Relaxed crystal structures

AgMn4Se8 (F-43m), relaxed in r2SCAN:
{"group": "F-43m", "cell": {"a": 10.523}, "sites": [["Ag", "4a", 0, 0, 0], ["Mn", "16e", 0.3791, 0.3791, 0.3791], ["Se", "16e", 0.1388, 0.1388, 0.1388], ["Se", "16e", 0.6177, 0.6177, 0.6177]]}

GeSb4S8 (F-43m), relaxed in r2SCAN:
{"group": "F-43m", "cell": {"a": 11.135}, "sites": [["Ge", "4a", 0, 0, 0], ["Sb", "16e", 0.3817, 0.3817, 0.3817], ["S", "16e", 0.1153, 0.1153, 0.1153], ["S", "16e", 0.6154, 0.6154, 0.6154]]}

Bi4GeS8 (F-43m), relaxed in r2SCAN:
{"group": "F-43m", "cell": {"a": 11.325}, "sites": [["Ge", "4a", 0, 0, 0], ["Bi", "16e", 0.3809, 0.3809, 0.3809], ["S", "16e", 0.1139, 0.1139, 0.1139], ["S", "16e", 0.6178, 0.6178, 0.6178]]}

Bi4TiS8 (F-43m), relaxed in r2SCAN:
{"group": "F-43m", "cell": {"a": 11.347}, "sites": [["Ti", "4a", 0, 0, 0], ["Bi", "16e", 0.3813, 0.3813, 0.3813], ["S", "16e", 0.1163, 0.1163, 0.1163], ["S", "16e", 0.6187, 0.6187, 0.6187]]}

Sb4SiS8 (F-43m), relaxed in r2SCAN:
{"group": "F-43m", "cell": {"a": 11.051}, "sites": [["Si", "4a", 0, 0, 0], ["Sb", "16e", 0.3809, 0.3809, 0.3809], ["S", "16e", 0.1114, 0.1114, 0.1114], ["S", "16e", 0.616, 0.616, 0.616]]}

Mn4GaSe8 (F-43m), relaxed in r2SCAN:
{"group": "F-43m", "cell": {"a": 10.479}, "sites": [["Ga", "4a", 0, 0, 0], ["Mn", "16e", 0.3835, 0.3835, 0.3835], ["Se", "16e", 0.134, 0.134, 0.134], ["Se", "16e", 0.622, 0.622, 0.622]]}

Mn4GeSe8 (F-43m), relaxed in r2SCAN:
{"group": "F-43m", "cell": {"a": 10.531}, "sites": [["Ge", "4a", 0, 0, 0], ["Mn", "16e", 0.3841, 0.3841, 0.3841], ["Se", "16e", 0.1358, 0.1358, 0.1358], ["Se", "16e", 0.622, 0.622, 0.622]]}

Mn4SiSe8 (F-43m), relaxed in r2SCAN:
{"group": "F-43m", "cell": {"a": 10.429}, "sites": [["Si", "4a", 0, 0, 0], ["Mn", "16e", 0.3856, 0.3856, 0.3856], ["Se", "16e", 0.1295, 0.1295, 0.1295], ["Se", "16e", 0.6244, 0.6244, 0.6244]]}

KMn4Se8 (R-3m), relaxed in r2SCAN:
{"group": "R-3m", "cell": {"a": 7.729, "c": 17.802}, "sites": [["K", "3a", 0, 0, 0], ["Mn", "3b", 0, 0, 0.5], ["Mn", "9e", 0.5, 0, 0], ["Se", "6c", 0, 0, 0.2584], ["Se", "18h", 0.1454, 0.8546, 0.5818]]}

In4GeS8 (F-43m), relaxed in r2SCAN:
{"group": "F-43m", "cell": {"a": 10.595}, "sites": [["Ge", "4a", 0, 0, 0], ["In", "16e", 0.3874, 0.3874, 0.3874], ["S", "16e", 0.1258, 0.1258, 0.1258], ["S", "16e", 0.6258, 0.6258, 0.6258]]}

In4SiS8 (F-43m), relaxed in r2SCAN:
{"group": "F-43m", "cell": {"a": 10.513}, "sites": [["Si", "4a", 0, 0, 0], ["In", "16e", 0.3872, 0.3872, 0.3872], ["S", "16e", 0.1211, 0.1211, 0.1211], ["S", "16e", 0.6268, 0.6268, 0.6268]]}

CdSn4S8 (F-43m), relaxed in r2SCAN+U:
{"group": "F-43m", "cell": {"a": 10.807}, "sites": [["Cd", "4a", 0, 0, 0], ["Sn", "16e", 0.3809, 0.3809, 0.3809], ["S", "16e", 0.1342, 0.1342, 0.1342], ["S", "16e", 0.6224, 0.6224, 0.6224]]}

Mn4SnSe8 (F-43m), relaxed in r2SCAN:
{"group": "F-43m", "cell": {"a": 10.704}, "sites": [["Sn", "4a", 0, 0, 0], ["Mn", "16e", 0.3858, 0.3858, 0.3858], ["Se", "16e", 0.1395, 0.1395, 0.1395], ["Se", "16e", 0.6209, 0.6209, 0.6209]]}

Sb4SiSe4S4 (F-43m), relaxed in r2SCAN+U:
{"group": "F-43m", "cell": {"a": 11.164}, "sites": [["Si", "4a", 0, 0, 0], ["Sb", "16e", 0.3781, 0.3781, 0.3781], ["S", "16e", 0.1106, 0.1106, 0.1106], ["Se", "16e", 0.6221, 0.6221, 0.6221]]}

VSb4S8 (I-4m2), relaxed in r2SCAN:
{"group": "I-4m2", "cell": {"a": 7.988, "c": 10.824}, "sites": [["V", "2a", 0, 0, 0], ["Sb", "8i", 0.2263, 0, 0.369], ["S", "8i", 0.224, 0, 0.6262], ["S", "8i", 0.2279, 0, 0.1166]]}

Mn4GeS8 (F222), relaxed in r2SCAN:
{"group": "F222", "cell": {"a": 9.42, "b": 9.616, "c": 11.59}, "sites": [["Mn", "16k", 0.1181, 0.1212, 0.4093], ["Ge", "4a", 0, 0, 0], ["S", "16k", 0.1193, 0.1157, 0.6203], ["S", "16k", 0.1301, 0.1302, 0.1239]]}

Cr4GeS8 (I-4m2), relaxed in r2SCAN:
{"group": "I-4m2", "cell": {"a": 7.005, "c": 9.782}, "sites": [["Cr", "8i", 0.2313, 0, 0.3863], ["Ge", "2a", 0, 0, 0], ["S", "8i", 0.2371, 0, 0.6233], ["S", "8i", 0.2674, 0, 0.1324]]}
